Relaxed surfaces of CoNbO4 (I41md)

Miller indices refer to the conventional cell with roughly a = 6.5 Å, c = 5.9 Å. A slab's termination, or an adsorbate's site, needn't be the most stable one. Unless it was free, the lattice is the bulk crystal's, which may come from another functional.

A (100) slab (8 Co, 8 Nb and 32 O atoms), relaxed in r2SCAN:
48
Lattice="5.833 0 0 0 6.4825 0 0 0 27.1845" pbc="T T F"
O 4.462 0 7.344
O 1.391 0 7.418
Nb 2.955 0 8.361
O 5.811 1.943 8.644
O 2.864 2.053 8.579
O 2.864 4.429 8.579
O 5.811 4.539 8.644
Co 5.823 0 8.669
Co 1.423 3.241 8.852
Nb 4.422 3.241 8.956
O 1.398 0 9.916
O 4.317 0 9.946
O 1.445 3.241 10.689
O 4.31 3.241 10.776
Nb 1.566 0 11.765
Co 4.398 0 11.843
O 5.799 1.267 11.917
O 5.799 5.215 11.917
O 2.926 1.336 11.961
Co 2.932 3.241 12.011
O 2.926 5.147 11.961
Nb 0.117 3.241 12.184
O 4.344 3.241 13.244
O 1.541 3.241 13.374
O 4.457 0 13.81
O 1.428 0 13.94
Nb 3.033 0 15.001
Co 0.015 0 15.173
O 0.009 1.905 15.224
O 0.009 4.577 15.224
O 2.882 1.974 15.268
Co 1.482 3.241 15.342
O 2.882 4.509 15.268
Nb 4.482 3.241 15.419
O 1.393 0 16.408
O 4.362 0 16.495
O 1.4 3.241 17.238
O 4.314 3.241 17.268
Nb 1.505 0 18.229
Co 4.34 0 18.332
O 2.895 1.298 18.541
Co 2.906 3.241 18.516
O 2.895 5.184 18.541
O 5.781 1.188 18.606
O 5.781 5.294 18.606
Nb 0.039 3.241 18.824
O 1.546 3.241 19.841
O 4.308 3.241 19.766

A (110) slab (6 Co, 6 Nb and 24 O atoms), relaxed in r2SCAN:
36
Lattice="5.433 0 0 -2.3017 4.9213 0 0 0 28.1351" pbc="T T F"
O 0.296 1.644 7.38
O 1.718 4.024 7.399
Nb 5.237 0.135 8.304
Co 1.611 2.473 8.459
O 1.657 0.721 9.159
O 3.221 3.192 9.184
O 4.254 0.837 9.744
O 0.469 3.158 9.71
Co 4.233 2.485 10.594
Nb 0.279 4.83 10.648
O 2.721 1.767 11.453
O -1.234 4.205 11.571
O -0.068 1.746 11.989
O 1.591 4.233 12.054
Nb 1.46 2.395 12.907
Co 3.084 4.919 12.938
O 1.568 0.73 13.844
O 3.097 3.257 13.801
O 4.284 0.73 14.291
O 0.38 3.257 14.334
Nb 4.176 2.395 15.228
Co 0.367 4.919 15.197
O 2.648 1.746 16.146
O -1.126 4.233 16.081
O 1.482 4.205 16.564
O 0.005 1.767 16.682
Co 1.517 2.485 17.541
Nb 2.995 4.83 17.487
O 1.538 0.837 18.391
O 3.186 3.158 18.425
O 4.373 0.721 18.977
O 0.505 3.192 18.951
Co -1.106 2.473 19.676
Nb 2.52 0.135 19.831
O -0.998 4.024 20.736
O 3.013 1.644 20.755

A (310) slab (12 Co, 12 Nb and 48 O atoms), relaxed in r2SCAN with the first 32 atoms held:
72
Lattice="5.833 0 0 -2.9165 10.2497 0 0 0 27.7501" pbc="T T F"
O 2.862 6.311 11.518
O -0.003 6.396 11.49
O 4.372 1.626 11.667
O 1.404 1.654 11.752
Nb -1.359 5.125 11.914
Co 1.472 5.125 11.914
O 1.404 8.595 12.075
O -1.461 8.624 12.16
O -0.003 3.853 12.338
O 2.862 3.938 12.309
Co 0.014 2.05 12.939
Nb 3.016 2.05 12.939
O -0.003 0.247 13.54
O 2.862 0.162 13.568
O 1.456 5.726 13.717
O -1.512 5.754 13.802
Co -1.445 9.225 13.964
Nb 1.558 9.225 13.964
O 1.404 2.445 14.125
O 4.372 2.474 14.21
O -0.054 8.038 14.359
O 2.914 7.953 14.388
Nb 0.1 6.15 14.989
Co 2.93 6.15 14.989
O -0.054 4.261 15.618
O 2.914 4.347 15.59
O -1.461 9.826 15.767
O 1.404 9.854 15.852
Nb 1.558 3.075 16.014
Co 4.388 3.075 16.014
O -1.512 6.545 16.175
O 1.456 6.574 16.26
O -0.112 8.173 7.247
O 2.943 8.174 7.256
O 1.513 3.613 7.706
O 4.258 3.684 7.691
Co -1.516 7.064 7.907
Nb 1.416 7.374 7.892
O -0.038 5.921 8.064
O 2.851 5.879 8.195
Nb -0.025 4.05 8.595
Co 2.891 4.143 8.885
O -0.095 2.014 9.328
O 2.957 2.178 9.405
O -1.474 7.73 9.605
O 1.37 7.853 9.718
Co 4.336 0.964 9.961
Nb 1.488 1.158 9.966
O 1.415 4.442 10.119
O 4.316 4.508 10.077
O 2.871 10.021 10.148
O -0.076 9.993 10.198
Co -0.017 8.204 10.885
Nb 3.035 8.172 10.929
O 2.918 1.797 16.39
O -0.053 1.938 16.402
Co 2.921 0.018 16.985
Nb -0.02 0.151 17.233
O 0.022 8.441 17.747
O 1.408 3.748 17.843
O 4.304 3.694 17.815
Nb -1.416 7.26 17.881
O 2.845 8.338 17.855
Co 1.411 7.138 18.051
O 1.518 0.399 18.201
O 4.301 0.433 18.222
O -0.071 5.986 18.61
O 2.876 6.159 18.773
Co -0.056 4.163 18.951
Nb 2.907 4.286 19.227
O 1.363 4.158 20.211
O 4.416 4.188 20.253

A (211) slab (8 Co, 8 Nb and 32 O atoms), relaxed in r2SCAN with the first 18 atoms held:
48
Lattice="5.433 0 0 -0.7361 8.6893 0 0 0 25.111" pbc="T T F"
Nb 3.814 2.674 10.852
O -0.008 3.893 11.136
O 2.701 8.024 11.343
Co 2.709 6.035 11.462
O 2.709 4.169 11.58
O 0.066 8.275 11.729
Co 2.294 0.645 12.111
O 3.886 1.77 12.529
O 1.217 5.909 12.582
Nb 1.097 3.883 12.799
O 1.169 1.979 12.865
O 3.852 6.143 12.978
Nb -0.053 7.183 13.448
O 1.558 8.401 13.732
O 5.003 3.844 13.939
Co 5.011 1.854 14.059
O 4.274 8.677 14.176
O 2.367 4.094 14.325
O 2.829 2.724 6.617
O 2.415 5.782 6.988
Nb 2.635 4.041 7.716
O -0.09 5.84 7.949
Nb 1.42 6.906 8.256
O 3.029 7.98 8.599
O 1.093 3.465 8.721
O 0.325 8.469 8.781
Co 1.118 1.607 8.993
O 3.946 3.794 9.093
Co 0.006 4.841 9.549
O 5.018 1.409 9.903
O 1.608 5.905 9.851
Nb 4.145 8.02 10.134
O 2.295 1.616 10.344
O 4.32 6.145 10.322
Co 3.833 5.144 14.715
O 3.502 1.758 15.119
O -0.038 6.236 15.127
O 2.736 6.482 15.486
Nb 2.721 8.596 15.547
O 0.677 2.001 15.557
Nb 2.378 3.225 16.241
O 3.909 4.236 16.317
Co 1.201 6.22 16.39
O 1.205 8.06 16.719
Co 0.892 0.818 16.848
O 4.039 8.614 16.809
O 1.23 4.569 16.924
O 2.282 1.849 17.491
